Relaxed surfaces of Ca6Mg2Cd (P-62m)

Miller indices refer to the conventional cell with roughly a = 9.1 Å, c = 4.3 Å. A slab's termination, or an adsorbate's site, needn't be the most stable one. Unless it was free, the lattice is the bulk crystal's, which may come from another functional.

A (11-21) slab (24 Ca, 4 Cd and 8 Mg atoms, net moment 1.6 μB), relaxed in r2SCAN+rVV10 with the first 18 atoms held:
36
Lattice="10.263 0 0 -2.6376 9.9183 0 0 0 25.8771" pbc="T T F"
Cd 2.494 3.244 10.612
Ca 0.556 0.723 10.657
Ca 5.848 7.606 11.274
Ca 5.538 3.769 11.365
Ca 2.219 6.321 11.365
Ca 4.185 0.194 11.832
Ca -0.889 4.094 11.832
Mg 7.625 1.019 12.163
Mg -0.975 7.631 12.163
Cd 4.156 5.406 13.714
Ca 2.219 2.886 13.759
Ca 7.51 9.769 14.376
Ca 7.201 5.931 14.467
Ca 3.881 8.483 14.467
Ca 5.848 2.356 14.934
Ca 0.774 6.257 14.934
Mg 9.288 3.181 15.265
Mg 0.688 9.794 15.265
Ca 6.486 8.436 7.606
Cd 0.76 0.989 7.652
Ca 3.857 1.622 8.256
Ca 0.577 4.145 8.256
Ca 4.224 5.494 8.37
Ca 7.75 1.982 8.762
Ca -0.076 7.999 8.762
Mg 7.72 5.575 9.202
Mg 3.404 8.893 9.202
Ca 3.684 4.792 16.816
Cd 5.618 7.307 16.935
Ca 1.415 1.84 17.405
Ca 8.072 0.543 17.52
Ca -1.55 7.941 17.52
Mg 4.748 1.571 17.847
Mg 0.298 4.993 17.847
Ca 7.22 4.37 17.937
Ca 2.368 8.1 17.937

A (11-21) slab (48 Ca, 8 Cd and 16 Mg atoms, net moment 0.2 μB), relaxed in r2SCAN+rVV10 with the first 26 atoms held:
72
Lattice="10.263 0 0 -4.9878 19.8366 0 0 0 27.4735" pbc="T T F"
Ca 1.749 5.824 11.832
Ca 6.823 9.725 11.832
Ca 4.387 15.742 11.832
Ca -0.803 19.643 11.832
Mg 1.663 2.287 12.163
Mg 0 8.899 12.163
Mg 4.3 12.205 12.163
Mg 2.638 18.818 12.163
Cd 6.794 4.512 13.714
Cd -0.831 14.43 13.714
Ca 4.856 7.033 13.759
Ca -2.769 16.951 13.759
Ca 10.148 0.15 14.376
Ca 2.523 10.068 14.376
Ca 6.519 1.435 14.467
Ca -0.425 3.987 14.467
Ca -1.107 11.353 14.467
Ca 2.213 13.905 14.467
Ca 3.412 3.661 14.934
Ca -1.778 7.562 14.934
Ca 6.049 13.58 14.934
Ca 0.86 17.481 14.934
Mg 3.325 0.125 15.265
Mg 1.663 6.737 15.265
Mg 5.963 10.043 15.265
Mg 4.3 16.655 15.265
Ca 9.116 1.521 7.633
Cd -4.213 18.913 7.724
Ca 5.896 15.749 8.225
Ca -1.105 18.205 8.212
Ca 3.154 5.793 8.312
Ca 6.374 8.346 8.311
Ca 6.822 4.495 8.414
Ca -0.721 14.273 8.357
Ca 2.532 1.923 8.78
Ca 2.798 17.92 8.782
Ca -0.064 7.951 8.875
Ca 5.193 12.008 8.881
Mg 6.018 1.065 9.184
Mg 0.058 4.393 9.208
Mg 2.732 14.375 9.248
Mg -1.702 10.98 9.258
Cd 5.126 6.637 10.6
Ca 3.199 9.172 10.631
Cd -2.472 16.618 10.568
Ca -4.44 19.13 10.744
Ca 8.491 2.31 11.304
Ca 0.889 12.194 11.252
Ca 4.821 3.567 11.39
Ca 8.177 6.171 11.417
Ca -2.759 13.546 11.377
Ca 0.561 16.077 11.356
Ca -1.276 14.997 16.805
Cd 8.307 2.528 16.881
Ca 6.405 5.024 16.892
Cd 0.665 12.494 16.915
Ca 4.087 8.015 17.402
Ca -3.537 17.975 17.414
Ca 0.475 9.36 17.51
Ca 3.752 11.858 17.529
Ca 1.135 1.97 17.556
Ca 3.095 19.219 17.583
Ca 4.984 1.696 17.938
Ca -0.273 5.551 17.919
Mg 7.443 8.266 17.906
Ca -2.605 11.676 17.915
Mg 5.614 14.806 17.884
Mg -0.188 18.144 17.939
Mg 3.058 4.824 17.95
Ca 2.264 15.415 17.95
Cd -4.894 19.77 19.781
Ca 8.343 2.523 19.932

A (20-21) slab (24 Ca, 4 Cd and 8 Mg atoms, net moment 0.6 μB), relaxed in r2SCAN+rVV10 with the first 15 atoms held:
36
Lattice="9.395 0 0 4.6975 11.5954 0 0 0 25.7834" pbc="T T F"
Ca 6.545 10.822 11.239
Mg 4.698 7.789 11.375
Ca 8.186 7.355 11.815
Ca 8.186 1.474 11.9
Ca 5.7 4.415 11.858
Cd 9.395 4.415 11.858
Mg 4.698 1.04 12.341
Ca 11.242 9.603 12.476
Ca 2.418 5.886 13.307
Ca 1.847 2.169 14.138
Mg 4.698 10.732 14.273
Ca 8.186 10.298 14.714
Ca 8.186 4.417 14.799
Ca 5.7 7.358 14.756
Cd 9.395 7.358 14.756
Ca 2.355 0.168 7.63
Ca 6.752 7.962 8.491
Mg 4.768 5.19 8.823
Ca 8.256 4.386 8.898
Ca 12.909 10.066 8.922
Cd 9.256 1.386 9.043
Ca 5.792 1.56 9.047
Mg 9.398 9.93 9.599
Ca 11.173 6.771 9.686
Ca 2.4 2.977 10.316
Ca 6.443 0.904 15.428
Mg 4.693 4.042 15.434
Ca 11.789 8.744 16.295
Mg 9.414 1.794 16.827
Ca 11.071 4.992 16.964
Ca 5.727 10.201 17.593
Cd 9.254 10.415 17.573
Ca 3.387 1.731 17.668
Mg 4.776 6.383 17.738
Ca 8.179 7.347 17.691
Ca 6.862 3.663 18.164

A (0001) slab (18 Ca, 3 Cd and 6 Mg atoms, net moment 0.9 μB), relaxed in r2SCAN+rVV10 with the first 9 atoms held:
27
Lattice="9.395 0 0 -4.6975 8.1363 0 0 0 25.3469" pbc="T T F"
Ca 2.418 0 11.641
Ca -1.209 2.094 11.641
Mg 4.698 2.712 11.641
Mg 0 5.424 11.641
Ca 3.489 6.043 11.641
Cd 0 0 13.706
Ca 5.7 0 13.706
Ca 1.847 3.2 13.706
Ca -2.85 4.936 13.706
Ca 2.53 0 7.595
Ca -1.265 2.191 7.595
Ca 3.432 5.945 7.595
Mg 4.698 2.712 8.242
Mg 0 5.424 8.242
Cd 0 0 9.461
Ca 5.799 0 9.733
Ca 1.798 3.114 9.733
Ca -2.899 5.022 9.733
Ca 2.428 0 15.723
Ca -1.214 2.103 15.723
Mg 4.698 2.712 15.693
Mg 0 5.424 15.693
Ca 3.483 6.033 15.723
Ca 5.755 0 17.725
Ca 1.82 3.152 17.725
Ca -2.878 4.984 17.725
Cd 0 0 17.825

A (20-21) slab (48 Ca, 8 Cd and 16 Mg atoms, net moment 0.4 μB), relaxed in r2SCAN+rVV10 with the first 34 atoms held:
72
Lattice="12.5108 0 0 5.4555 17.4152 0 0 0 26.614" pbc="T T F"
Ca 8.96 6.705 11.239
Ca 5.432 15.412 11.239
Mg 5.456 7.278 11.375
Mg 14.439 15.986 11.375
Ca 6.363 3.882 11.815
Ca 15.346 12.59 11.815
Ca 0.912 1.674 11.9
Cd 4.092 1.658 11.858
Ca 2.704 5.082 11.858
Ca 9.895 10.381 11.9
Cd 13.075 10.365 11.858
Ca 11.687 13.79 11.858
Mg 11.711 4.744 12.341
Mg 8.183 13.452 12.341
Ca 9.594 1.893 12.476
Ca 6.067 10.601 12.476
Ca 2.836 8.677 13.307
Ca 11.819 17.385 13.307
Ca 11.687 7.81 14.138
Ca 8.16 16.517 14.138
Mg 8.183 8.384 14.273
Mg 17.166 17.091 14.273
Ca 9.091 4.987 14.714
Ca 5.563 13.695 14.714
Ca 3.64 2.779 14.799
Cd 6.819 2.763 14.756
Ca 5.432 6.187 14.756
Ca 12.623 11.486 14.799
Cd 15.803 11.47 14.756
Ca 14.415 14.895 14.756
Mg 1.928 5.849 15.239
Mg 10.911 14.557 15.239
Ca 12.322 2.999 15.375
Ca 8.794 11.706 15.375
Ca 6.463 15.335 7.644
Ca 6.602 5.41 8.48
Ca 15.319 14.164 8.497
Mg 11.989 14.925 8.804
Ca 3.704 2.771 8.9
Mg 3.336 6.313 8.909
Ca 12.546 11.411 8.926
Ca 10.689 0.535 8.954
Cd 1.274 0.727 9.01
Ca 12.636 3.946 9.029
Ca 6.991 9.283 8.973
Ca 9.011 12.652 9.048
Cd 10.127 9.22 9.072
Mg 5.636 12.455 9.599
Ca 6.96 0.892 9.675
Ca 3.36 9.664 9.699
Mg 9.274 3.672 9.762
Ca 12.679 7.591 10.332
Ca 9.104 16.325 10.315
Ca 9.032 1.056 16.279
Ca 5.516 9.782 16.304
Ca 5.304 0.242 16.94
Mg 1.757 0.634 16.89
Ca 14.276 8.98 16.927
Mg 10.666 9.398 16.99
Cd 9.635 3.993 17.548
Ca 11.886 6.179 17.61
Ca 8.087 7.19 17.562
Cd 6.046 12.756 17.576
Ca 17.121 15.91 17.583
Ca 6.375 3.838 17.69
Ca 15.411 12.569 17.718
Ca 8.368 14.799 17.685
Mg 4.238 6.685 17.751
Mg 13.307 15.446 17.767
Ca 2.459 3.784 18.117
Ca 11.529 12.562 18.124
Ca 8.102 10.89 18.98

A (10-11) slab (18 Ca, 3 Cd and 6 Mg atoms, net moment 0.2 μB), relaxed in r2SCAN+rVV10 with the first 9 atoms held:
27
Lattice="9.395 0 0 4.6975 9.1249 0 0 0 25.5151" pbc="T T F"
Ca 6.545 9.077 11.193
Ca 2.418 3.74 11.586
Ca 11.242 7.528 11.979
Ca 8.186 1.873 12.534
Mg 4.698 1.322 12.814
Ca 5.7 4.675 13.428
Cd 9.395 4.675 13.428
Mg 4.698 8.028 14.042
Ca 8.186 7.477 14.322
Ca 6.615 6.954 7.848
Ca 2.371 1.779 7.992
Ca 11.153 5.699 8.495
Ca 8.202 0.074 8.856
Mg 9.404 8.737 9.358
Cd 9.319 2.981 9.624
Ca 5.767 3.017 9.695
Mg 4.664 6.277 10.537
Ca 8.191 5.695 10.798
Ca 1.923 1.835 14.672
Ca 11.79 5.58 15.383
Ca 6.39 0.153 15.612
Mg 4.763 3.028 16.11
Ca 8.344 3.561 16.259
Mg 9.425 0.243 16.859
Ca 5.853 6.283 17.058
Cd 9.185 6.697 17.095
Ca 3.256 0.445 17.85
